Relaxed point defects in Ca2PtSi3 (P6/mmm)

Each is one defect in a periodic cell, named by the atoms that it adds and removes. Nearby atoms may have rearranged, and its site needn't be the most stable one. Unless it was free, the lattice is the bulk crystal's, which may come from another functional.

One Ca vacancy (Ca23Pt12Si36), relaxed in r2SCAN:
71
Lattice="8.1798 0 -8.5255 -4.0899 7.0839 -8.5255 4.0899 7.0839 8.5255" pbc="T T T"
Ca 4.09 7.084 -12.771
Si 4.091 4.725 -10.643
Si 2.047 5.906 -10.643
Si 6.132 5.904 -10.643
Si 2.047 8.262 -10.643
Si 6.132 8.264 -10.643
Si 4.091 9.442 -10.643
Ca 2.045 3.542 -8.525
Ca 6.147 3.522 -8.522
Ca -0.024 7.084 -8.522
Ca 4.09 7.084 -8.519
Ca 6.147 10.646 -8.522
Si 6.155 1.169 -6.39
Si 8.18 2.338 -6.39
Pt 4.1 2.356 -6.394
Pt -0.01 4.729 -6.394
Si 4.091 4.725 -6.393
Pt 8.179 4.711 -6.394
Si -2.065 5.915 -6.39
Si 2.046 5.905 -6.393
Si 6.132 5.904 -6.393
Si -2.065 8.253 -6.39
Si 2.046 8.263 -6.393
Si 6.132 8.264 -6.393
Pt -0.01 9.439 -6.394
Si 4.091 9.443 -6.393
Pt 8.179 9.457 -6.394
Pt 4.1 11.812 -6.394
Si 8.18 11.829 -6.39
Si 6.155 12.999 -6.39
Ca 4.09 0 -4.263
Ca -2.045 3.542 -4.263
Ca 2.043 3.538 -4.267
Ca 6.137 3.538 -4.259
Ca -0.005 7.084 -4.259
Ca 4.09 7.084 -4.263
Ca 8.184 7.084 -4.267
Ca 2.043 10.63 -4.267
Ca 6.137 10.63 -4.259
Si 2.025 1.169 -2.135
Si 0 2.338 -2.135
Pt 4.079 2.356 -2.132
Pt 0 4.711 -2.132
Si 4.089 4.725 -2.133
Pt 8.19 4.729 -2.132
Si 2.047 5.904 -2.133
Si 6.133 5.905 -2.133
Si 10.245 5.915 -2.135
Si 2.047 8.264 -2.133
Si 6.133 8.263 -2.133
Si 10.245 8.253 -2.135
Si 4.089 9.443 -2.133
Pt 8.19 9.439 -2.132
Pt 0 9.457 -2.132
Si 0 11.829 -2.135
Pt 4.079 11.812 -2.132
Si 2.025 12.999 -2.135
Ca 2.033 3.522 -0.003
Ca 6.135 3.542 0
Ca 0 7.084 0
Ca 4.09 7.084 -0.006
Ca 8.203 7.084 -0.003
Ca 2.033 10.646 -0.003
Si 4.089 4.725 2.117
Si 2.048 5.904 2.117
Si 6.133 5.906 2.117
Si 2.048 8.264 2.117
Si 6.133 8.262 2.117
Si 4.089 9.442 2.117
Ca 4.09 7.084 4.245
Ca 2.045 3.542 4.263

One Pt vacancy (Ca24Pt11Si36), relaxed in r2SCAN:
71
Lattice="8.1798 0 -8.5255 -4.0899 7.0839 -8.5255 4.0899 7.0839 8.5255" pbc="T T T"
Ca 6.136 3.539 -12.779
Ca 4.093 7.078 -12.797
Si 2.052 5.907 -10.657
Si 2.05 8.264 -10.667
Si 6.131 8.262 -10.657
Si 4.09 9.442 -10.683
Si 4.092 4.727 -10.647
Si 6.132 5.905 -10.63
Ca 2.047 3.541 -8.527
Ca 6.147 3.547 -8.495
Ca -0.001 7.086 -8.527
Ca 4.087 7.09 -8.517
Ca 8.178 7.071 -8.495
Ca 6.134 10.623 -8.535
Ca 8.176 14.162 -8.517
Si 6.144 1.158 -6.394
Si 8.18 2.309 -6.394
Pt 4.102 2.368 -6.394
Pt 0 4.723 -6.39
Si 4.075 4.742 -6.394
Si -2.044 5.894 -6.392
Si 2.036 5.908 -6.392
Si 6.09 5.929 -6.394
Si -2.054 8.242 -6.394
Si 2.043 8.266 -6.394
Si 6.111 8.267 -6.394
Pt 8.18 9.432 -6.394
Pt -0.012 9.452 -6.394
Si 4.082 9.45 -6.396
Pt 4.09 11.806 -6.399
Si 8.18 11.804 -6.394
Si 6.134 12.977 -6.396
Ca 4.091 0.002 -4.261
Ca 2.047 3.544 -4.254
Ca 6.145 3.55 -4.293
Ca -0.003 7.084 -4.254
Ca 4.083 7.084 -4.271
Ca 8.182 7.071 -4.293
Ca 2.043 10.625 -4.261
Ca 6.137 10.624 -4.261
Pt 8.18 4.723 -2.172
Si 6.132 5.905 -2.158
Si 10.227 5.905 -2.158
Si 2.04 1.18 -2.121
Si 0 2.358 -2.105
Pt 4.09 2.363 -2.131
Pt 0 4.723 -2.091
Si 4.09 4.727 -2.131
Si 2.048 5.905 -2.105
Si 2.048 8.26 -2.121
Si 6.132 8.26 -2.141
Si 10.229 8.262 -2.131
Pt -0.001 9.444 -2.131
Si 4.09 9.437 -2.131
Pt 8.181 9.444 -2.131
Si -0.002 11.811 -2.141
Pt 4.09 11.806 -2.131
Si 2.038 12.991 -2.131
Ca 6.133 3.544 -0.009
Ca 2.035 3.55 0.03
Ca 4.097 7.084 0.008
Ca 8.182 7.084 -0.009
Ca 2.043 10.624 -0.002
Si 4.104 4.742 2.131
Si 2.09 5.929 2.131
Si 6.143 5.908 2.13
Si 2.069 8.267 2.131
Si 6.137 8.266 2.131
Si 4.098 9.45 2.133
Ca 2.033 3.547 4.233
Ca 4.093 7.09 4.254

One Si vacancy (Ca24Pt12Si35), relaxed in r2SCAN:
71
Lattice="8.1798 0 -8.5255 -4.0899 7.0839 -8.5255 4.0899 7.0839 8.5255" pbc="T T T"
Ca 4.091 7.085 -17.022
Ca 6.13 3.537 -12.776
Ca 0.013 7.082 -12.782
Ca 4.089 7.085 -12.817
Si 2.051 5.905 -10.655
Si 2.047 8.26 -10.667
Si 6.129 8.259 -10.666
Si 4.09 9.438 -10.686
Si 4.09 4.726 -10.632
Si 6.128 5.902 -10.637
Ca 6.142 3.536 -8.49
Ca -0.013 7.082 -8.532
Ca 4.072 7.094 -8.54
Ca 6.14 10.621 -8.537
Si 6.136 1.151 -6.395
Pt 4.097 2.359 -6.392
Pt -0.009 4.703 -6.393
Si 4.031 4.725 -6.399
Pt 8.18 4.984 -6.394
Si -2.058 5.909 -6.395
Si 2.018 5.915 -6.395
Si 6.035 5.898 -6.394
Si -2.046 8.235 -6.394
Si 2.043 8.267 -6.398
Si 6.131 8.251 -6.399
Pt -0.007 9.443 -6.397
Si 4.092 9.425 -6.398
Pt 8.18 9.436 -6.394
Pt 4.099 11.787 -6.395
Si 8.18 11.805 -6.394
Si 6.148 12.993 -6.393
Ca 6.139 3.538 -4.296
Ca -0.013 7.075 -4.252
Ca 4.071 7.087 -4.253
Ca 8.18 7.099 -4.256
Ca 2.053 10.62 -4.254
Ca 6.143 10.618 -4.259
Ca 2.036 3.541 -4.243
Pt 8.182 4.716 -2.177
Si 10.231 5.902 -2.151
Si -0.001 11.81 -2.156
Si 2.043 1.176 -2.121
Si 0 2.354 -2.102
Pt 4.09 2.363 -2.131
Pt -0.003 4.716 -2.086
Si 4.09 4.726 -2.131
Si 2.047 5.901 -2.113
Si 6.132 5.901 -2.15
Si 2.047 8.259 -2.13
Si 6.133 8.259 -2.132
Si 10.231 8.259 -2.122
Pt -0.004 9.446 -2.137
Si 4.09 9.435 -2.131
Pt 8.184 9.446 -2.126
Pt 4.09 11.803 -2.131
Si 2.039 12.989 -2.133
Ca 2.041 3.538 0.033
Ca 6.144 3.541 -0.019
Ca 0 7.099 -0.007
Ca 4.109 7.087 -0.01
Ca 8.193 7.075 -0.011
Ca 2.037 10.618 -0.003
Ca 6.127 10.62 -0.009
Si 4.149 4.725 2.137
Si 2.145 5.898 2.132
Si 6.162 5.915 2.133
Si 2.049 8.251 2.136
Si 6.137 8.267 2.135
Si 4.088 9.425 2.135
Ca 2.038 3.536 4.227
Ca 4.108 7.094 4.278
